Relaxed structures from a DFT study of an O vacancy holding one H in amorphous InGaZnO4 (cooled at 270 K/ps)

They can include metastable forms and reference structures, such as a clean host or a free molecule. Learned potentials proposed many of the starting structures, and made any amorphous part.

A periodic cell (24 Ga, 1 H, 24 In, 95 O and 24 Zn atoms, charge +1), relaxed in r2SCAN:
168
Lattice="12.8664 0 0 0 12.8664 0 0 0 12.8664" pbc="T T T"
In 7.45 0.321 0.009
Zn 2.602 5.602 0.108
O 3.982 6.961 0.054
O 0.881 6.604 0.253
H 9.826 6.65 0.344
Zn 8.436 5.701 0.486
O 6.788 6.899 0.467
Zn 9.62 10.736 0.589
O 12.044 4.614 0.837
Ga 3.349 9.006 0.923
Zn 7.795 8.458 1.014
Zn 8.638 2.952 1.13
Zn 3.614 12.594 1.091
Zn 10.59 0.606 1.183
O 4.95 1.133 1.249
O 4.901 4.42 1.226
Ga 0.282 3.219 1.346
O 4.007 10.763 1.251
O 8.037 11.585 1.273
O 1.993 4.165 1.404
O 12.376 1.48 1.47
In 3.617 2.732 1.515
In 0.125 10.096 1.528
O 2.185 1.05 1.698
Ga 12.656 6.211 1.676
O 7.688 1.438 1.791
Zn 4.992 6.386 1.864
O 1.729 8.793 1.949
O 10.907 10.071 2.048
O 8.752 4.614 2.128
O 4.441 8.354 2.311
O 11.487 7.18 2.668
Zn 6.04 1.402 2.837
O 8.124 8.501 2.897
Zn 8.105 12.613 2.914
O 10.155 0.13 3.031
In 4.944 10.435 3.101
O 0.352 11.628 3.091
In 0.731 0.939 3.238
Ga 2.039 4.61 3.276
O 3.449 5.885 3.318
O 0.797 6.055 3.288
O 0.499 3.269 3.387
Ga 7.512 4.703 3.408
O 6.35 6.2 3.411
In 10.142 8.633 3.423
Zn 11.277 11.505 3.424
O 5.932 12.248 3.544
O 6.271 3.262 3.611
O 3.339 3.221 3.723
In 2.689 7.894 3.652
Zn 4.797 4.621 4.098
Ga 6.851 7.87 4.127
O 3.187 10.16 4.301
Ga 12.18 6.728 4.455
Zn 1.752 11.325 4.514
O 5.75 9.241 4.644
O 7.997 0.779 4.662
O 2.142 0.465 4.811
O 10.71 10.245 4.811
In 10.045 1.204 4.894
O 12.208 1.168 4.865
O 10.378 7.214 4.996
Zn 3.529 1.839 5.135
Ga 12.426 3.295 5.068
O 0.078 8.342 5.077
O 10.531 3.219 5.156
O 8.011 4.621 5.182
Zn 7.065 2.517 5.274
O 12.424 5.181 5.581
In 6.369 12.346 5.638
O 5.448 1.395 5.727
O 3.021 7.762 5.69
O 7.521 7.472 5.83
O 5.374 4.952 5.953
O 7.761 10.878 5.955
Ga 12.101 9.839 6.054
O 0.53 11.284 6.116
In 4.138 9.504 6.158
Zn 9.567 11.205 6.211
In 0.729 0.626 6.431
O 0.866 2.773 6.367
Ga 9.387 4.009 6.444
Ga 7.006 5.771 6.435
Ga 9.589 7.228 6.628
Zn 1.368 7.849 6.561
O 4.759 11.504 6.847
O 9.829 0.324 6.854
O 8.173 2.674 6.918
O 3.517 2.598 6.979
In 7.345 9.354 7.248
Ga 4.454 4.266 7.339
O 8.752 5.651 7.295
Ga 12.282 5.319 7.432
O 11.032 10.786 7.397
O 9.281 8.761 7.523
O 0.172 9.157 7.594
O 5.455 8.813 7.701
In 5.285 1.524 7.83
O 10.749 4.016 7.833
O 2.776 9.943 7.819
Ga 1.886 3.245 7.879
O 0.74 6.604 7.897
O 11.011 6.682 7.888
O 7.014 0.244 8.05
Ga 8.584 1.221 7.958
O 2.885 4.827 8.006
Ga 1.092 10.755 7.985
O 1.895 12.518 8.072
O 12.367 1.185 8.245
O 6.224 6.08 8.246
Zn 11.146 12.542 8.205
Ga 3.751 11.673 8.446
O 5.551 3.449 8.606
O 0.302 4.145 8.678
Ga 11.783 2.856 8.852
Ga 5.364 7.54 8.981
Zn 9.874 10.102 8.975
In 12.249 7.904 9.087
O 4.419 0.388 9.243
In 9.678 5.673 9.349
O 7.857 10.252 9.261
In 2.015 5.979 9.437
O 2.064 2.306 9.534
Ga 6.554 4.733 9.486
O 3.634 7.275 9.453
Zn 1.078 0.629 9.559
Zn 6.973 11.92 9.647
O 9.2 1.454 9.66
O 8.258 4.222 9.686
In 2.765 9.092 9.843
O 0.963 10.589 9.913
O 10.617 11.828 9.913
O 3.816 10.832 10.125
O 11.071 9.156 10.233
O 1.09 7.725 10.35
O 8.851 7.222 10.445
O 11.336 2.942 10.626
O 5.987 8.113 10.64
O 11.45 6.116 10.665
Zn 7.804 8.859 10.664
O 12.777 0.275 11.007
Zn 8.396 2.749 10.951
O 5.61 5.24 11.004
In 10.675 0.778 11.054
Ga 2.286 3.063 11.185
O 1.806 4.879 11.196
In 12.121 10.914 11.214
In 4.761 0.777 11.264
O 6.347 12.195 11.414
O 6.561 1.96 11.548
Zn 2.413 11.175 11.532
In 12.431 4.493 11.569
In 10.389 7.805 11.783
Ga 5.557 6.872 11.92
O 3.87 2.724 12.008
O 2.926 0.091 12.05
Ga 0.93 8.134 12.149
O 2.498 9.174 12.123
O 0.832 2.71 12.34
In 5.866 3.705 12.44
O 7.984 4.038 12.485
O 8.831 9.205 12.459
O 9.419 1.493 12.636
O 12.227 8.977 12.599
O 10.875 12.022 12.692
In 0.896 0.576 12.841
O 0.811 11.325 12.848

A periodic cell (24 Ga, 1 H, 24 In, 95 O and 24 Zn atoms, charge +1), relaxed in HSE06:
168
Lattice="12.8664 0 0 0 12.8664 0 0 0 12.8664" pbc="T T T"
O 4.012 6.854 0.032
Zn 2.567 5.603 0.083
O 0.887 6.642 0.284
H 9.856 6.649 0.332
O 6.809 6.889 0.448
Zn 8.439 5.681 0.492
Zn 9.633 10.721 0.582
O 12.066 4.613 0.82
Zn 7.804 8.438 1.017
Ga 3.293 9.118 0.972
Zn 8.628 2.946 1.131
Zn 3.599 12.644 1.103
Zn 10.594 0.586 1.18
O 8.061 11.599 1.248
O 4.926 1.168 1.295
Ga 0.29 3.212 1.341
O 4.957 4.37 1.262
O 3.997 10.822 1.304
O 1.993 4.168 1.402
O 12.373 1.48 1.459
In 3.611 2.755 1.525
In 0.105 10.125 1.517
O 2.158 1.087 1.696
Ga 12.65 6.205 1.68
O 7.686 1.426 1.772
Zn 4.971 6.377 1.834
O 1.705 8.855 1.997
O 8.74 4.602 2.139
O 10.913 10.058 2.059
O 4.407 8.377 2.272
O 11.474 7.158 2.676
Zn 6.057 1.431 2.837
O 8.139 8.492 2.903
Zn 8.102 12.611 2.906
O 10.154 0.128 3.04
In 4.947 10.451 3.124
O 0.343 11.645 3.083
In 0.714 0.946 3.234
Ga 2.034 4.62 3.268
O 3.439 5.903 3.303
O 0.779 6.04 3.29
O 0.492 3.264 3.382
Ga 7.506 4.705 3.42
O 6.346 6.203 3.401
In 10.15 8.621 3.427
Zn 11.272 11.497 3.432
O 6.279 3.265 3.644
In 2.721 7.909 3.642
O 5.965 12.23 3.554
O 3.33 3.248 3.732
Zn 4.795 4.642 4.098
Ga 6.861 7.862 4.126
O 3.204 10.188 4.32
Ga 12.169 6.719 4.458
Zn 1.744 11.332 4.506
O 5.734 9.216 4.62
O 7.999 0.786 4.664
O 2.123 0.476 4.802
O 10.704 10.236 4.813
In 10.039 1.209 4.893
O 12.202 1.165 4.864
O 10.37 7.209 4.998
Zn 3.507 1.856 5.141
Ga 12.427 3.291 5.067
O 0.045 8.331 5.1
O 10.533 3.21 5.162
O 8.016 4.636 5.19
Zn 7.062 2.507 5.295
O 12.418 5.175 5.586
In 6.364 12.348 5.638
O 5.439 1.379 5.745
O 3.007 7.791 5.672
O 7.516 7.471 5.83
O 5.367 4.969 5.958
O 7.739 10.885 5.994
Ga 12.092 9.838 6.063
O 0.523 11.281 6.117
In 4.145 9.503 6.162
Zn 9.557 11.194 6.201
In 0.72 0.621 6.421
O 0.87 2.759 6.363
Ga 9.389 4.013 6.444
Ga 7.007 5.775 6.436
Ga 9.588 7.226 6.629
Zn 1.354 7.847 6.551
O 9.813 0.318 6.842
O 8.185 2.677 6.921
O 4.768 11.493 6.858
O 3.519 2.61 6.981
Ga 4.458 4.268 7.341
O 8.757 5.656 7.297
In 7.348 9.354 7.268
Ga 12.28 5.321 7.432
O 11.022 10.782 7.394
O 9.273 8.758 7.514
O 0.171 9.162 7.604
O 5.466 8.792 7.689
In 5.275 1.518 7.835
O 10.748 4.02 7.83
O 2.78 9.941 7.82
Ga 1.886 3.249 7.875
O 0.744 6.603 7.905
O 11.018 6.684 7.895
Ga 8.582 1.223 7.956
O 2.897 4.818 8.034
Ga 1.1 10.751 7.981
O 7.008 0.265 8.076
O 1.885 12.513 8.063
O 12.357 1.179 8.229
O 6.222 6.067 8.248
Zn 11.122 12.542 8.199
Ga 3.744 11.673 8.442
O 5.574 3.44 8.579
O 0.298 4.138 8.652
Ga 11.784 2.854 8.834
Ga 5.36 7.527 8.975
Zn 9.887 10.086 8.978
In 12.262 7.901 9.085
O 4.403 0.392 9.241
In 9.684 5.678 9.343
O 7.865 10.243 9.272
In 2.02 5.988 9.436
O 3.626 7.289 9.442
Zn 1.064 0.642 9.542
O 2.051 2.314 9.531
Ga 6.57 4.715 9.474
O 9.217 1.444 9.652
O 8.275 4.23 9.695
Zn 6.983 11.913 9.652
In 2.764 9.096 9.843
O 0.973 10.591 9.917
O 10.636 11.824 9.918
O 3.81 10.825 10.116
O 11.094 9.145 10.232
O 8.879 7.233 10.422
O 1.098 7.734 10.355
O 11.356 2.924 10.611
O 5.992 8.077 10.63
O 11.446 6.097 10.668
Zn 7.8 8.845 10.674
Zn 8.401 2.741 10.947
O 12.783 0.277 11.01
In 10.685 0.768 11.049
O 5.641 5.206 10.996
Ga 2.281 3.066 11.179
O 1.766 4.875 11.175
In 12.133 10.916 11.209
In 4.761 0.785 11.254
O 6.343 12.213 11.414
Zn 2.413 11.191 11.518
O 6.553 1.955 11.559
In 12.415 4.473 11.559
In 10.394 7.8 11.768
Ga 5.57 6.835 11.91
O 3.866 2.734 11.995
O 2.94 0.099 12.055
O 2.512 9.17 12.149
Ga 0.934 8.148 12.152
O 0.837 2.709 12.339
In 5.868 3.694 12.444
O 7.986 4.019 12.487
O 8.844 9.186 12.462
O 9.423 1.465 12.618
O 12.237 8.998 12.59
O 10.896 12.005 12.69
In 0.898 0.584 12.837
In 7.469 0.315 12.86
O 0.825 11.338 12.85

A periodic cell (24 Ga, 24 In, 96 O and 24 Zn atoms), relaxed in r2SCAN:
168
Lattice="12.8664 0 0 0 12.8664 0 0 0 12.8664" pbc="T T T"
In 7.494 0.304 0.001
O 0.877 11.37 0.017
O 3.941 6.862 0.064
Zn 2.396 5.693 0.162
O 0.544 6.55 0.197
O 6.813 6.853 0.449
Zn 8.507 5.655 0.502
O 10.139 6.737 0.483
Zn 9.65 10.707 0.603
O 11.857 4.437 0.728
Zn 7.901 8.363 1.005
Ga 3.326 9.037 0.96
Zn 8.698 2.92 1.129
Zn 3.617 12.631 1.119
Zn 10.631 0.586 1.192
Ga 11.789 6.249 1.192
O 4.943 1.167 1.254
O 5.03 4.351 1.295
O 3.978 10.796 1.262
O 8.082 11.587 1.274
Ga 0.262 3.274 1.378
O 1.955 4.238 1.449
O 12.397 1.494 1.482
In 3.611 2.79 1.522
In 0.167 10.105 1.527
O 2.202 1.098 1.714
O 7.7 1.427 1.784
Zn 5.026 6.364 1.846
O 1.732 8.77 1.953
O 10.948 10.024 2.052
O 8.816 4.555 2.157
O 4.46 8.37 2.287
Zn 6.049 1.416 2.818
O 11.68 7.116 2.766
O 8.204 8.475 2.893
Zn 8.11 12.606 2.916
O 10.175 0.108 3.035
In 4.951 10.416 3.095
O 0.365 11.637 3.098
In 0.741 0.953 3.239
O 3.601 5.857 3.219
Ga 2.061 4.682 3.338
O 0.467 3.336 3.387
Ga 7.553 4.685 3.41
O 6.43 6.2 3.394
In 10.232 8.557 3.425
Zn 11.288 11.47 3.422
O 5.948 12.237 3.529
O 6.311 3.24 3.638
O 3.326 3.238 3.74
In 2.68 7.78 3.672
O 1.156 6.203 3.835
Zn 4.845 4.596 4.075
Ga 6.906 7.87 4.109
O 3.215 10.179 4.317
Ga 12.326 6.702 4.501
Zn 1.764 11.319 4.515
O 5.795 9.235 4.632
O 8.011 0.758 4.67
O 2.156 0.471 4.804
O 10.722 10.235 4.816
In 10.061 1.174 4.896
O 12.229 1.176 4.868
O 10.441 7.18 5.004
Zn 3.538 1.849 5.13
Ga 12.416 3.289 5.075
O 0.073 8.395 5.134
O 10.516 3.18 5.16
O 8.034 4.623 5.189
Zn 7.085 2.494 5.29
O 12.329 5.128 5.621
In 6.375 12.336 5.624
O 5.452 1.384 5.726
O 3.082 7.778 5.721
O 7.545 7.469 5.829
O 5.39 4.944 5.947
O 7.771 10.88 5.968
Ga 12.119 9.848 6.077
O 0.551 11.301 6.135
In 4.168 9.514 6.157
Zn 9.581 11.184 6.198
In 0.759 0.627 6.434
O 0.878 2.77 6.376
Ga 9.398 4.003 6.443
Ga 7.02 5.769 6.43
Ga 9.613 7.223 6.608
Zn 1.405 7.862 6.551
O 9.841 0.317 6.864
O 8.176 2.673 6.931
O 4.792 11.505 6.869
O 3.527 2.594 6.982
In 7.364 9.339 7.241
Ga 4.468 4.263 7.334
O 8.761 5.652 7.297
Ga 12.275 5.306 7.449
O 11.044 10.787 7.398
O 9.305 8.765 7.5
O 0.22 9.176 7.627
O 5.478 8.815 7.715
In 5.284 1.507 7.828
O 10.74 3.996 7.846
O 2.817 9.965 7.849
Ga 1.898 3.245 7.887
O 0.754 6.592 7.872
O 11.017 6.68 7.874
O 7.022 0.243 8.048
Ga 8.592 1.216 7.96
O 2.905 4.818 8.023
Ga 1.13 10.771 8.001
O 1.932 12.534 8.085
O 12.394 1.168 8.243
O 6.217 6.072 8.246
Zn 11.164 12.537 8.206
Ga 3.784 11.655 8.477
O 5.564 3.436 8.597
O 0.304 4.133 8.689
Ga 11.79 2.832 8.831
Ga 5.363 7.535 8.985
Zn 9.873 10.111 8.962
In 12.27 7.885 9.061
O 4.448 0.376 9.265
In 9.674 5.678 9.338
O 7.864 10.251 9.26
In 2.019 5.989 9.43
O 3.627 7.286 9.438
Ga 6.556 4.722 9.484
Zn 1.114 0.636 9.574
O 2.089 2.322 9.551
Zn 6.986 11.927 9.643
O 9.187 1.425 9.673
O 8.261 4.22 9.681
In 2.763 9.096 9.877
O 1.008 10.62 9.935
O 10.644 11.832 9.92
O 11.116 9.187 10.169
O 3.845 10.82 10.17
O 8.827 7.248 10.398
O 1.09 7.728 10.354
O 11.344 2.896 10.602
O 11.455 6.096 10.575
O 5.953 8.088 10.663
Zn 7.75 8.874 10.679
Zn 8.414 2.746 10.94
O 12.803 0.287 11.018
O 5.623 5.208 11.009
In 10.693 0.772 11.058
Ga 2.315 3.098 11.199
O 1.787 4.904 11.194
In 12.169 10.935 11.222
In 4.785 0.787 11.287
O 6.37 12.189 11.418
O 6.585 1.95 11.547
In 12.428 4.469 11.502
Zn 2.452 11.181 11.578
In 10.378 7.9 11.669
Ga 5.531 6.83 11.938
O 3.892 2.755 12.023
O 2.951 0.118 12.056
Ga 0.887 8.109 12.166
O 2.484 9.128 12.15
O 0.868 2.739 12.357
O 8.801 9.235 12.422
In 5.913 3.691 12.462
O 8.037 4.005 12.484
O 9.45 1.466 12.647
O 12.25 9.085 12.554
O 10.908 12.004 12.707
In 0.925 0.618 12.85

A periodic cell (24 Ga, 1 H, 24 In, 95 O and 24 Zn atoms, net moment 1 μB), relaxed in r2SCAN:
168
Lattice="12.8664 0 0 0 12.8664 0 0 0 12.8664" pbc="T T T"
O 0.924 11.381 0.026
Zn 2.439 5.605 0.112
O 4.02 6.618 0.063
O 0.808 6.658 0.315
Zn 8.349 5.651 0.523
O 6.695 6.849 0.516
Zn 9.637 10.723 0.622
O 11.907 4.55 0.676
H 9.479 6.817 0.666
Ga 3.26 9.19 1.037
Zn 8.821 2.959 1.068
Ga 12.003 6.391 1.105
Zn 7.948 8.246 1.053
Zn 3.651 12.657 1.143
Zn 10.594 0.575 1.197
O 4.984 1.176 1.179
O 8.114 11.687 1.242
O 4.003 10.853 1.332
Ga 0.217 3.304 1.387
O 5.218 4.054 1.422
O 1.946 4.204 1.438
O 12.378 1.526 1.472
In 3.524 2.742 1.455
In 0.137 10.175 1.55
O 2.191 1.069 1.719
O 7.742 1.518 1.759
Zn 5.045 6.419 1.853
O 1.699 8.882 2.026
O 8.814 4.562 2.146
O 10.931 10.031 2.073
Zn 6.098 2.253 2.327
O 4.398 8.372 2.255
O 11.555 7.057 2.725
O 8.204 8.498 2.944
Zn 7.876 12.659 2.918
O 10.148 0.135 3.023
In 4.965 10.33 3.148
O 0.333 11.669 3.124
In 0.718 0.965 3.242
O 3.611 5.865 3.186
Ga 2.076 4.679 3.319
O 0.46 3.341 3.382
O 6.455 6.236 3.411
Zn 11.237 11.503 3.432
Ga 7.653 4.786 3.482
In 10.225 8.59 3.473
O 6.072 11.98 3.584
O 3.351 3.255 3.729
O 1.121 6.208 3.729
In 2.652 7.79 3.677
O 6.399 3.392 3.8
Zn 4.856 4.675 4.116
Ga 6.944 7.87 4.18
O 3.195 10.135 4.353
Ga 12.309 6.692 4.471
Zn 1.762 11.308 4.51
O 8.016 0.701 4.711
O 5.729 9.115 4.694
O 2.154 0.466 4.792
O 10.712 10.257 4.832
In 10.05 1.178 4.869
O 12.226 1.182 4.875
O 10.462 7.211 5.046
Zn 3.557 1.839 5.096
O 10.511 3.187 5.128
Ga 12.409 3.289 5.077
O 0.066 8.388 5.113
O 8.159 4.791 5.226
Zn 7.074 2.36 5.277
O 12.364 5.137 5.617
In 6.359 12.26 5.632
O 5.429 1.315 5.724
O 3.048 7.722 5.729
O 7.605 7.497 5.894
O 5.414 5.014 5.978
O 7.769 10.824 6.049
Ga 12.105 9.838 6.083
O 0.542 11.283 6.146
In 4.157 9.45 6.19
Zn 9.564 11.219 6.206
In 0.765 0.612 6.424
O 0.873 2.763 6.379
Ga 9.409 4.004 6.446
Ga 7.06 5.796 6.481
Zn 1.374 7.849 6.557
Ga 9.628 7.205 6.654
O 9.859 0.32 6.86
O 3.54 2.615 6.949
O 8.172 2.668 6.894
O 4.774 11.46 6.88
Ga 4.485 4.265 7.325
O 8.785 5.646 7.383
In 7.389 9.318 7.35
O 11.006 10.741 7.409
Ga 12.294 5.295 7.455
O 0.193 9.157 7.636
O 9.295 8.66 7.676
In 5.285 1.494 7.811
O 10.776 3.958 7.796
O 5.479 8.801 7.762
Ga 8.586 1.207 7.938
Ga 1.914 3.243 7.871
O 0.768 6.585 7.904
O 11.047 6.652 7.915
O 2.807 9.912 7.864
O 7.021 0.225 8.045
Ga 1.132 10.741 8.004
O 2.93 4.809 8.053
O 1.946 12.499 8.076
O 12.409 1.116 8.225
Zn 11.162 12.496 8.199
O 6.272 6.081 8.279
Ga 3.783 11.659 8.47
O 5.595 3.425 8.566
O 0.312 4.107 8.689
Ga 11.809 2.79 8.774
Ga 5.404 7.523 9.03
Zn 9.908 10.058 9.027
In 12.276 7.878 9.108
O 4.423 0.395 9.254
In 9.684 5.695 9.387
In 2.048 5.999 9.442
O 7.896 10.228 9.351
O 2.091 2.291 9.522
Ga 6.611 4.684 9.455
O 3.682 7.263 9.539
Zn 1.123 0.601 9.562
O 9.158 1.35 9.669
O 8.312 4.177 9.671
Zn 7.036 11.927 9.656
In 2.811 9.095 9.882
O 1.021 10.604 9.944
O 10.673 11.788 9.924
O 3.854 10.839 10.164
O 11.109 9.112 10.279
O 1.128 7.744 10.377
O 11.332 2.832 10.543
O 11.484 6.042 10.607
O 8.887 7.159 10.617
O 6.028 8.086 10.689
Zn 7.858 8.831 10.761
Zn 8.433 2.714 10.929
O 12.816 0.264 11.01
In 10.701 0.736 11.04
O 5.668 5.202 10.961
Ga 2.296 3.076 11.158
O 1.751 4.876 11.166
In 12.179 10.906 11.234
In 4.792 0.771 11.274
In 12.427 4.374 11.441
O 6.376 12.197 11.412
O 6.579 1.96 11.502
Zn 2.459 11.217 11.55
Ga 5.532 6.815 11.91
In 10.485 7.767 11.87
O 3.867 2.805 12.019
O 2.96 0.149 12.062
Ga 0.987 8.161 12.183
O 2.59 9.139 12.172
O 0.858 2.726 12.339
In 5.885 3.7 12.391
O 8.022 4.018 12.467
O 8.892 9.174 12.517
O 9.474 1.499 12.611
O 12.344 9.117 12.598
O 10.931 12.004 12.717
In 7.479 0.348 12.855
In 0.908 0.618 12.85

A periodic cell (24 Ga, 1 H, 24 In, 95 O and 24 Zn atoms, net moment 1 μB), relaxed in HSE06:
168
Lattice="12.8664 0 0 0 12.8664 0 0 0 12.8664" pbc="T T T"
O 0.93 11.397 0.036
Zn 2.429 5.607 0.104
O 4.033 6.584 0.055
O 0.821 6.69 0.327
Zn 8.334 5.63 0.534
O 6.696 6.852 0.515
Zn 9.652 10.712 0.617
O 11.936 4.562 0.668
H 9.484 6.812 0.665
Zn 8.806 2.952 1.061
Ga 12.02 6.398 1.105
Zn 7.969 8.229 1.06
Ga 3.229 9.221 1.055
Zn 3.644 12.666 1.148
Zn 10.598 0.56 1.194
O 4.956 1.19 1.212
O 8.144 11.705 1.225
Ga 0.225 3.301 1.384
O 5.219 4.025 1.407
O 1.95 4.2 1.438
O 3.999 10.861 1.357
O 12.38 1.53 1.463
In 3.516 2.74 1.451
In 0.134 10.194 1.542
O 2.171 1.081 1.718
O 7.727 1.51 1.74
Zn 5.04 6.44 1.852
O 1.684 8.915 2.058
O 10.947 10.021 2.083
O 8.799 4.546 2.154
Zn 6.105 2.288 2.31
O 4.358 8.376 2.258
O 11.558 7.047 2.726
Zn 7.866 12.658 2.908
O 10.164 0.142 3.033
O 8.227 8.488 2.954
O 0.331 11.68 3.119
In 0.705 0.967 3.238
O 3.612 5.863 3.183
In 4.949 10.326 3.161
Ga 2.08 4.676 3.315
O 0.458 3.341 3.378
O 6.463 6.24 3.411
Zn 11.24 11.497 3.435
Ga 7.654 4.789 3.497
In 10.239 8.583 3.478
O 6.086 11.947 3.594
O 3.349 3.261 3.731
O 1.128 6.204 3.739
In 2.653 7.774 3.667
O 6.404 3.399 3.813
Zn 4.857 4.68 4.122
Ga 6.956 7.87 4.183
O 3.214 10.178 4.379
Ga 12.309 6.686 4.471
Zn 1.757 11.321 4.511
O 8.019 0.696 4.706
O 5.726 9.103 4.679
O 2.134 0.48 4.791
O 10.708 10.252 4.833
In 10.046 1.184 4.865
O 12.224 1.187 4.872
O 10.46 7.207 5.045
Zn 3.544 1.846 5.105
O 10.514 3.179 5.133
Ga 12.412 3.285 5.075
O 0.042 8.379 5.13
O 8.166 4.802 5.234
Zn 7.067 2.34 5.277
O 12.366 5.134 5.617
In 6.345 12.25 5.625
O 5.427 1.295 5.747
O 3.036 7.753 5.707
O 7.604 7.495 5.896
O 5.412 5.022 5.988
Ga 12.097 9.84 6.091
O 7.75 10.842 6.1
In 4.165 9.451 6.189
Zn 9.556 11.215 6.196
O 0.531 11.286 6.152
In 0.752 0.612 6.417
O 0.876 2.754 6.378
Ga 9.41 4.001 6.447
Ga 7.062 5.799 6.485
Zn 1.366 7.852 6.552
Ga 9.627 7.2 6.651
O 9.848 0.318 6.846
O 8.178 2.664 6.887
O 4.781 11.45 6.891
O 3.548 2.625 6.953
Ga 4.489 4.266 7.331
O 8.788 5.648 7.386
In 7.395 9.313 7.364
O 10.995 10.74 7.408
Ga 12.292 5.296 7.453
O 0.187 9.164 7.643
O 9.292 8.656 7.664
O 5.491 8.786 7.749
In 5.288 1.494 7.823
O 10.777 3.957 7.79
Ga 8.588 1.21 7.935
Ga 1.915 3.247 7.867
O 0.77 6.585 7.908
O 11.051 6.651 7.92
O 2.805 9.91 7.86
Ga 1.135 10.74 7.999
O 7.022 0.251 8.089
O 2.939 4.802 8.072
O 1.937 12.495 8.068
O 12.4 1.114 8.213
Zn 11.138 12.499 8.196
O 6.268 6.077 8.283
Ga 3.773 11.662 8.464
O 5.611 3.423 8.554
O 0.31 4.105 8.666
Ga 11.812 2.792 8.765
Ga 5.395 7.519 9.025
Zn 9.92 10.046 9.027
In 12.282 7.876 9.102
O 4.41 0.399 9.251
In 9.687 5.702 9.384
In 2.051 6.006 9.439
O 7.905 10.216 9.358
Zn 1.109 0.612 9.547
O 2.078 2.3 9.518
Ga 6.615 4.684 9.453
O 3.668 7.28 9.522
O 9.197 1.367 9.652
O 8.317 4.193 9.684
Zn 7.043 11.912 9.665
In 2.799 9.102 9.876
O 1.022 10.607 9.945
O 10.688 11.792 9.931
O 3.843 10.834 10.151
O 11.126 9.101 10.275
O 1.129 7.749 10.373
O 11.366 2.822 10.539
O 11.479 6.023 10.606
O 8.906 7.164 10.605
O 6.027 8.06 10.683
Zn 7.852 8.818 10.77
Zn 8.43 2.709 10.92
O 12.824 0.266 11.017
In 10.715 0.737 11.037
O 5.679 5.188 10.962
Ga 2.292 3.08 11.151
O 1.736 4.877 11.152
In 12.187 10.914 11.231
In 4.791 0.762 11.265
In 12.423 4.369 11.439
O 6.376 12.207 11.418
O 6.567 1.949 11.502
Zn 2.459 11.22 11.549
Ga 5.539 6.798 11.912
In 10.485 7.767 11.857
O 3.86 2.801 12.007
O 2.975 0.144 12.067
Ga 0.981 8.176 12.172
O 2.586 9.142 12.184
O 0.866 2.728 12.338
In 5.873 3.684 12.379
O 8.004 4.002 12.468
O 8.904 9.162 12.519
O 9.475 1.483 12.596
O 12.353 9.142 12.591
O 10.944 11.997 12.712
In 7.491 0.346 12.845
In 0.915 0.625 12.848
